Relaxed structures from a DFT study of the reaction Cl* + H* → HCl(g) (recombinative desorption) at neighbouring atoms of two dimers in one row (Si-Cl and Si-H) on otherwise H-covered Si(001)-2×1, with one Sn atom just under the site

They can include metastable forms and reference structures, such as a clean host or a free molecule. Learned potentials proposed many of the starting structures, and made any amorphous part.

A slab (ClH47Si111Sn), relaxed in r2SCAN+rVV10 with the first 64 atoms held:
160
Lattice="15.3748 0 0 0 15.3748 0 0 0 25" pbc="T T F"
H 1.922 0.789 6
H 5.766 0.789 6
H 9.609 0.789 6
H 13.453 0.789 6
H 1.922 3.055 6
H 5.766 3.055 6
H 9.609 3.055 6
H 13.453 3.055 6
H 1.922 4.633 6
H 5.766 4.633 6
H 9.609 4.633 6
H 13.453 4.633 6
H 1.922 6.899 6
H 5.766 6.899 6
H 9.609 6.899 6
H 13.453 6.899 6
H 1.922 8.476 6
H 5.766 8.476 6
H 9.609 8.476 6
H 13.453 8.476 6
H 1.922 10.742 6
H 5.766 10.742 6
H 9.609 10.742 6
H 13.453 10.742 6
H 1.922 12.32 6
H 5.766 12.32 6
H 9.609 12.32 6
H 13.453 12.32 6
H 1.922 14.586 6
H 5.766 14.586 6
H 9.609 14.586 6
H 13.453 14.586 6
Si 1.922 1.922 6.968
Si 5.766 1.922 6.968
Si 9.609 1.922 6.968
Si 13.453 1.922 6.968
Si 1.922 5.766 6.968
Si 5.766 5.766 6.968
Si 9.609 5.766 6.968
Si 13.453 5.766 6.968
Si 1.922 9.609 6.968
Si 5.766 9.609 6.968
Si 9.609 9.609 6.968
Si 13.453 9.609 6.968
Si 1.922 13.453 6.968
Si 5.766 13.453 6.968
Si 9.609 13.453 6.968
Si 13.453 13.453 6.968
Si 0 1.922 8.327
Si 3.844 1.922 8.327
Si 7.687 1.922 8.327
Si 11.531 1.922 8.327
Si 0 5.766 8.327
Si 3.844 5.766 8.327
Si 7.687 5.766 8.327
Si 11.531 5.766 8.327
Si 0 9.609 8.327
Si 3.844 9.609 8.327
Si 7.687 9.609 8.327
Si 11.531 9.609 8.327
Si 0 13.453 8.327
Si 3.844 13.453 8.327
Si 7.687 13.453 8.327
Si 11.531 13.453 8.327
Si 3.884 0.002 9.687
Si 7.659 0.001 9.687
Si 11.568 0 9.681
Si 15.35 -0.001 9.681
Si 3.865 3.838 9.678
Si 7.654 3.847 9.692
Si 11.559 3.842 9.685
Si 15.334 3.842 9.682
Si 3.866 7.692 9.679
Si 7.654 7.684 9.691
Si 11.561 7.689 9.684
Si 15.334 7.689 9.682
Si 3.883 11.53 9.686
Si 7.659 11.529 9.687
Si 11.568 11.531 9.681
Si 15.35 11.532 9.68
Si 1.928 0 10.959
Si 9.617 0.005 10.958
Si 1.91 3.84 10.955
Si 9.611 3.849 10.971
Si 1.911 7.691 10.956
Si 9.613 7.685 10.968
Si 1.928 11.531 10.959
Si 9.617 11.527 10.958
Si 5.773 0.005 11.135
Si 5.748 3.829 11.117
Si 13.447 3.845 11.128
Si 5.75 7.699 11.118
Si 13.448 7.685 11.129
Si 5.771 11.527 11.133
Si 13.462 11.536 11.114
Si 13.462 15.371 11.115
Si 1.927 1.921 12.275
Si 9.625 1.923 12.283
Si 1.862 5.765 12.263
Si 9.648 5.77 12.288
Si 1.928 9.61 12.275
Si 9.63 9.607 12.283
Si 1.93 13.453 12.275
Si 9.62 13.453 12.267
Si 5.777 1.927 12.55
Si 13.466 1.913 12.513
Si 5.617 5.763 12.473
Si 13.438 5.765 12.539
Si 5.771 9.605 12.545
Si 13.47 9.62 12.512
Si 5.771 13.452 12.53
Si 13.464 13.453 12.519
Si 0.112 1.916 13.763
Si 3.735 1.924 13.776
Si 7.824 1.885 13.787
Si 11.451 1.908 13.762
Si 0.08 5.766 13.777
Si 3.65 5.765 13.753
Si 11.428 5.764 13.8
Si 0.113 9.614 13.763
Si 3.734 9.607 13.778
Si 11.457 9.626 13.762
Si 7.818 9.657 13.777
Si 7.808 13.45 13.757
Si 0.116 13.453 13.765
Si 3.74 13.453 13.772
Si 11.436 13.453 13.757
Sn 7.692 5.753 13.973
Si 3.128 -0.001 14.991
Si 0.696 3.839 14.989
Si 3.102 3.843 14.989
Si 10.891 3.809 15.022
Si 0.698 7.692 14.989
Si 3.104 7.688 14.991
Si 10.901 7.723 15.017
Si 0.721 11.533 14.988
Si 3.129 11.532 14.992
Si 10.834 11.54 14.987
Si 8.426 11.563 14.991
Si 8.424 15.342 14.985
Si 0.72 15.373 14.987
Si 10.832 15.366 14.984
Si 8.505 7.876 15.135
Si 8.502 3.65 15.173
H 3.661 0 16.385
H 0.155 3.83 16.38
H 11.504 3.801 16.384
H 3.647 3.87 16.378
H 0.156 7.7 16.38
H 3.649 7.661 16.38
H 11.472 7.733 16.395
H 0.181 11.532 16.38
H 3.662 11.533 16.386
H 11.376 11.544 16.378
H 7.883 11.557 16.38
H 7.886 15.349 16.377
H 0.181 15.373 16.379
H 11.372 15.362 16.376
H 8.034 3.518 16.583
Cl 7.872 8.088 17.108

A slab (H46Si111Sn), relaxed in r2SCAN+rVV10 with the first 64 atoms held:
158
Lattice="15.3748 0 0 0 15.3748 0 0 0 25" pbc="T T F"
H 1.922 0.789 6
H 5.766 0.789 6
H 9.609 0.789 6
H 13.453 0.789 6
H 1.922 3.055 6
H 5.766 3.055 6
H 9.609 3.055 6
H 13.453 3.055 6
H 1.922 4.633 6
H 5.766 4.633 6
H 9.609 4.633 6
H 13.453 4.633 6
H 1.922 6.899 6
H 5.766 6.899 6
H 9.609 6.899 6
H 13.453 6.899 6
H 1.922 8.476 6
H 5.766 8.476 6
H 9.609 8.476 6
H 13.453 8.476 6
H 1.922 10.742 6
H 5.766 10.742 6
H 9.609 10.742 6
H 13.453 10.742 6
H 1.922 12.32 6
H 5.766 12.32 6
H 9.609 12.32 6
H 13.453 12.32 6
H 1.922 14.586 6
H 5.766 14.586 6
H 9.609 14.586 6
H 13.453 14.586 6
Si 1.922 1.922 6.968
Si 5.766 1.922 6.968
Si 9.609 1.922 6.968
Si 13.453 1.922 6.968
Si 1.922 5.766 6.968
Si 5.766 5.766 6.968
Si 9.609 5.766 6.968
Si 13.453 5.766 6.968
Si 1.922 9.609 6.968
Si 5.766 9.609 6.968
Si 9.609 9.609 6.968
Si 13.453 9.609 6.968
Si 1.922 13.453 6.968
Si 5.766 13.453 6.968
Si 9.609 13.453 6.968
Si 13.453 13.453 6.968
Si 0 1.922 8.327
Si 3.844 1.922 8.327
Si 7.687 1.922 8.327
Si 11.531 1.922 8.327
Si 0 5.766 8.327
Si 3.844 5.766 8.327
Si 7.687 5.766 8.327
Si 11.531 5.766 8.327
Si 0 9.609 8.327
Si 3.844 9.609 8.327
Si 7.687 9.609 8.327
Si 11.531 9.609 8.327
Si 0 13.453 8.327
Si 3.844 13.453 8.327
Si 7.687 13.453 8.327
Si 11.531 13.453 8.327
Si 3.888 0.002 9.689
Si 7.66 0.002 9.687
Si 11.573 0.002 9.677
Si 15.35 -0.001 9.681
Si 3.86 3.837 9.672
Si 7.653 3.847 9.687
Si 11.567 3.841 9.678
Si 15.337 3.842 9.678
Si 3.87 7.696 9.681
Si 7.659 7.686 9.694
Si 11.563 7.691 9.685
Si 15.335 7.69 9.681
Si 3.877 11.532 9.684
Si 7.654 11.526 9.693
Si 11.552 11.521 9.697
Si 15.345 11.534 9.679
Si 9.623 15.367 10.948
Si 1.93 -0.001 10.957
Si 1.911 3.84 10.954
Si 9.616 3.828 10.956
Si 1.912 7.695 10.955
Si 9.617 7.692 10.975
Si 1.923 11.536 10.957
Si 9.595 11.508 10.994
Si 5.778 0.002 11.14
Si 5.743 3.824 11.104
Si 13.453 3.841 11.122
Si 5.757 7.717 11.123
Si 13.451 7.693 11.129
Si 5.76 11.543 11.131
Si 13.459 11.543 11.115
Si 13.463 15.366 11.115
Si 1.929 1.921 12.273
Si 9.629 1.911 12.275
Si 1.864 5.767 12.259
Si 9.68 5.757 12.253
Si 1.924 9.615 12.273
Si 1.931 13.455 12.277
Si 9.611 13.454 12.268
Si 5.595 5.764 12.442
Si 9.628 9.572 12.359
Si 5.778 1.93 12.547
Si 13.469 1.91 12.509
Si 13.455 5.763 12.523
Si 13.473 9.631 12.514
Si 5.794 13.457 12.545
Si 13.451 13.454 12.527
Si 5.765 9.63 12.551
Si 0.113 1.916 13.761
Si 3.737 1.924 13.773
Si 7.828 1.885 13.78
Si 11.454 1.899 13.755
Si 0.085 5.767 13.775
Si 3.648 5.767 13.752
Si 11.451 5.759 13.779
Si 0.114 9.622 13.764
Si 3.727 9.62 13.776
Si 11.486 9.681 13.797
Si 7.831 13.406 13.774
Si 11.419 13.438 13.761
Si 0.111 13.455 13.762
Si 3.748 13.455 13.768
Sn 7.673 5.718 13.913
Si 7.752 9.861 13.869
Si 8.59 7.917 14.717
Si 0.697 3.839 14.986
Si 3.103 3.842 14.986
Si 10.913 3.811 15.009
Si 0.699 7.696 14.985
Si 3.106 7.694 14.984
Si 10.945 7.736 14.975
Si 0.719 11.54 14.99
Si 3.127 11.542 14.996
Si 10.753 11.562 15.022
Si 8.413 15.333 14.971
Si 0.721 15.373 14.986
Si 3.13 15.373 14.989
Si 10.822 15.361 14.979
Si 8.527 3.656 15.154
Si 8.324 11.648 15.265
H 0.183 0.002 16.378
H 3.662 0.003 16.384
H 0.157 3.833 16.378
H 11.516 3.811 16.374
H 3.649 3.873 16.375
H 0.161 7.7 16.378
H 3.65 7.664 16.374
H 11.347 7.689 16.411
H 0.176 11.536 16.38
H 3.662 11.535 16.389
H 11.411 11.574 16.363
H 7.884 15.361 16.368
H 11.366 15.368 16.37
H 8.036 3.575 16.56

A slab (H46Si111Sn), relaxed in r2SCAN+rVV10 with the first 64 atoms held:
158
Lattice="15.3748 0 0 0 15.3748 0 0 0 25" pbc="T T F"
H 1.922 0.789 6
H 5.766 0.789 6
H 9.609 0.789 6
H 13.453 0.789 6
H 1.922 3.055 6
H 5.766 3.055 6
H 9.609 3.055 6
H 13.453 3.055 6
H 1.922 4.633 6
H 5.766 4.633 6
H 9.609 4.633 6
H 13.453 4.633 6
H 1.922 6.899 6
H 5.766 6.899 6
H 9.609 6.899 6
H 13.453 6.899 6
H 1.922 8.476 6
H 5.766 8.476 6
H 9.609 8.476 6
H 13.453 8.476 6
H 1.922 10.742 6
H 5.766 10.742 6
H 9.609 10.742 6
H 13.453 10.742 6
H 1.922 12.32 6
H 5.766 12.32 6
H 9.609 12.32 6
H 13.453 12.32 6
H 1.922 14.586 6
H 5.766 14.586 6
H 9.609 14.586 6
H 13.453 14.586 6
Si 1.922 1.922 6.968
Si 5.766 1.922 6.968
Si 9.609 1.922 6.968
Si 13.453 1.922 6.968
Si 1.922 5.766 6.968
Si 5.766 5.766 6.968
Si 9.609 5.766 6.968
Si 13.453 5.766 6.968
Si 1.922 9.609 6.968
Si 5.766 9.609 6.968
Si 9.609 9.609 6.968
Si 13.453 9.609 6.968
Si 1.922 13.453 6.968
Si 5.766 13.453 6.968
Si 9.609 13.453 6.968
Si 13.453 13.453 6.968
Si 0 1.922 8.327
Si 3.844 1.922 8.327
Si 7.687 1.922 8.327
Si 11.531 1.922 8.327
Si 0 5.766 8.327
Si 3.844 5.766 8.327
Si 7.687 5.766 8.327
Si 11.531 5.766 8.327
Si 0 9.609 8.327
Si 3.844 9.609 8.327
Si 7.687 9.609 8.327
Si 11.531 9.609 8.327
Si 0 13.453 8.327
Si 3.844 13.453 8.327
Si 7.687 13.453 8.327
Si 11.531 13.453 8.327
Si 3.883 0.002 9.686
Si 7.66 0.001 9.686
Si 11.571 0 9.679
Si 15.351 0 9.679
Si 3.866 3.838 9.678
Si 7.655 3.847 9.691
Si 11.562 3.841 9.682
Si 15.335 3.842 9.681
Si 3.865 7.692 9.679
Si 7.655 7.685 9.693
Si 11.556 7.69 9.688
Si 15.332 7.688 9.682
Si 3.883 11.529 9.686
Si 7.66 11.529 9.688
Si 11.565 11.53 9.684
Si 15.349 11.532 9.68
Si 1.928 0 10.958
Si 9.62 0.006 10.954
Si 1.911 3.84 10.955
Si 9.614 3.846 10.966
Si 1.91 7.69 10.955
Si 9.609 7.687 10.98
Si 1.927 11.531 10.958
Si 9.614 11.524 10.967
Si 5.772 0.008 11.132
Si 5.75 3.83 11.117
Si 13.449 3.845 11.126
Si 5.749 7.699 11.119
Si 13.447 7.685 11.128
Si 5.772 11.525 11.134
Si 13.461 11.535 11.115
Si 13.464 15.371 11.113
Si 1.927 1.921 12.274
Si 9.627 1.923 12.279
Si 1.862 5.765 12.262
Si 9.654 5.764 12.284
Si 1.925 9.61 12.274
Si 9.626 9.609 12.307
Si 1.929 13.453 12.274
Si 9.624 13.454 12.265
Si 5.777 1.927 12.548
Si 13.467 1.912 12.511
Si 5.619 5.764 12.474
Si 13.437 5.763 12.537
Si 5.77 9.604 12.548
Si 13.468 9.618 12.513
Si 5.765 13.454 12.524
Si 13.465 13.455 12.517
Si 7.799 13.465 13.746
Si 0.112 1.916 13.762
Si 3.736 1.924 13.775
Si 7.826 1.886 13.781
Si 11.452 1.908 13.759
Si 0.078 5.765 13.775
Si 3.65 5.765 13.752
Si 11.43 5.763 13.798
Si 0.111 9.614 13.763
Si 3.731 9.607 13.775
Si 7.801 9.639 13.806
Si 11.462 9.623 13.772
Si 0.115 13.453 13.764
Si 3.739 13.453 13.771
Si 11.44 13.457 13.755
Sn 7.696 5.756 13.97
Si 8.443 11.572 14.928
Si 0.72 -0.001 14.986
Si 3.127 0 14.99
Si 0.695 3.839 14.988
Si 3.101 3.843 14.988
Si 10.892 3.808 15.019
Si 0.694 7.691 14.987
Si 3.101 7.687 14.988
Si 10.895 7.718 15.019
Si 0.719 11.533 14.986
Si 3.127 11.532 14.991
Si 10.84 11.544 14.983
Si 8.425 15.347 14.982
Si 10.832 15.368 14.982
Si 8.506 7.86 15.146
Si 8.503 3.65 15.166
H 3.661 -0.001 16.385
H 0.155 3.83 16.38
H 11.503 3.797 16.381
H 3.646 3.87 16.378
H 0.154 7.699 16.379
H 3.645 7.661 16.378
H 11.505 7.716 16.381
H 0.18 11.533 16.379
H 3.66 11.533 16.385
H 11.37 11.557 16.378
H 0.181 15.373 16.379
H 7.884 15.354 16.373
H 11.371 15.365 16.375
H 8.035 3.513 16.576

A slab (H46Si111Sn), relaxed in r2SCAN+rVV10 with the first 64 atoms held:
158
Lattice="15.3748 0 0 0 15.3748 0 0 0 25" pbc="T T F"
H 1.922 0.789 6
H 5.766 0.789 6
H 9.609 0.789 6
H 13.453 0.789 6
H 1.922 3.055 6
H 5.766 3.055 6
H 9.609 3.055 6
H 13.453 3.055 6
H 1.922 4.633 6
H 5.766 4.633 6
H 9.609 4.633 6
H 13.453 4.633 6
H 1.922 6.899 6
H 5.766 6.899 6
H 9.609 6.899 6
H 13.453 6.899 6
H 1.922 8.476 6
H 5.766 8.476 6
H 9.609 8.476 6
H 13.453 8.476 6
H 1.922 10.742 6
H 5.766 10.742 6
H 9.609 10.742 6
H 13.453 10.742 6
H 1.922 12.32 6
H 5.766 12.32 6
H 9.609 12.32 6
H 13.453 12.32 6
H 1.922 14.586 6
H 5.766 14.586 6
H 9.609 14.586 6
H 13.453 14.586 6
Si 1.922 1.922 6.968
Si 5.766 1.922 6.968
Si 9.609 1.922 6.968
Si 13.453 1.922 6.968
Si 1.922 5.766 6.968
Si 5.766 5.766 6.968
Si 9.609 5.766 6.968
Si 13.453 5.766 6.968
Si 1.922 9.609 6.968
Si 5.766 9.609 6.968
Si 9.609 9.609 6.968
Si 13.453 9.609 6.968
Si 1.922 13.453 6.968
Si 5.766 13.453 6.968
Si 9.609 13.453 6.968
Si 13.453 13.453 6.968
Si 0 1.922 8.327
Si 3.844 1.922 8.327
Si 7.687 1.922 8.327
Si 11.531 1.922 8.327
Si 0 5.766 8.327
Si 3.844 5.766 8.327
Si 7.687 5.766 8.327
Si 11.531 5.766 8.327
Si 0 9.609 8.327
Si 3.844 9.609 8.327
Si 7.687 9.609 8.327
Si 11.531 9.609 8.327
Si 0 13.453 8.327
Si 3.844 13.453 8.327
Si 7.687 13.453 8.327
Si 11.531 13.453 8.327
Si 3.877 0.004 9.679
Si 7.656 0.002 9.681
Si 11.575 0 9.677
Si 15.353 0 9.677
Si 3.872 3.839 9.683
Si 7.654 3.846 9.691
Si 11.563 3.84 9.683
Si 15.335 3.842 9.682
Si 3.86 7.69 9.677
Si 7.647 7.688 9.697
Si 11.545 7.7 9.702
Si 15.329 7.687 9.681
Si 3.886 11.525 9.687
Si 7.662 11.528 9.688
Si 11.577 11.529 9.678
Si 15.353 11.531 9.68
Si 9.618 0.028 10.943
Si 1.927 0.001 10.959
Si 1.913 3.841 10.954
Si 9.614 3.856 10.962
Si 1.906 7.685 10.954
Si 9.589 7.697 11.003
Si 1.93 11.526 10.959
Si 9.626 11.521 10.954
Si 5.764 0.016 11.118
Si 13.468 0 11.111
Si 5.756 3.837 11.127
Si 13.449 3.849 11.127
Si 5.738 7.681 11.118
Si 13.446 7.678 11.13
Si 5.777 11.506 11.135
Si 13.467 11.526 11.117
Si 9.654 13.461 12.232
Si 1.928 1.922 12.274
Si 9.626 1.934 12.28
Si 1.866 5.763 12.266
Si 9.644 5.762 12.286
Si 1.927 9.604 12.273
Si 9.629 9.646 12.349
Si 1.932 13.451 12.27
Si 5.778 1.924 12.547
Si 13.469 1.914 12.511
Si 5.655 5.761 12.501
Si 13.427 5.763 12.546
Si 13.474 9.606 12.517
Si 5.739 13.455 12.489
Si 13.486 13.453 12.504
Si 5.771 9.58 12.551
Si 3.662 5.762 13.748
Si 7.778 13.491 13.685
Si 11.463 13.461 13.737
Si 0.113 1.917 13.762
Si 3.737 1.925 13.774
Si 7.824 1.886 13.785
Si 11.453 1.917 13.757
Si 0.077 5.762 13.773
Si 11.414 5.777 13.8
Si 0.117 9.606 13.766
Si 3.731 9.593 13.775
Si 11.482 9.564 13.794
Si 0.124 13.45 13.765
Si 3.737 13.452 13.772
Si 7.761 9.431 13.883
Sn 7.739 5.853 14.008
Si 8.541 11.481 14.496
Si 10.885 11.525 14.935
Si 0.722 -0.001 14.986
Si 3.13 0.001 14.989
Si 0.698 3.839 14.988
Si 3.105 3.844 14.987
Si 10.878 3.815 15.013
Si 0.698 7.683 14.992
Si 3.103 7.677 14.993
Si 0.726 11.527 14.984
Si 3.135 11.524 14.986
Si 8.45 15.335 14.974
Si 10.852 15.364 14.972
Si 10.81 7.696 15.055
Si 8.485 3.674 15.154
Si 8.415 7.847 15.522
H 0.158 3.827 16.38
H 11.492 3.797 16.375
H 3.649 3.865 16.377
H 0.155 7.695 16.382
H 3.65 7.658 16.381
H 11.556 7.694 16.351
H 0.192 11.532 16.378
H 3.667 11.53 16.381
H 11.188 11.584 16.394
H 7.893 15.291 16.358
H 11.382 15.346 16.368
H 0.183 15.369 16.378
H 3.665 15.371 16.383
H 8.039 3.506 16.568
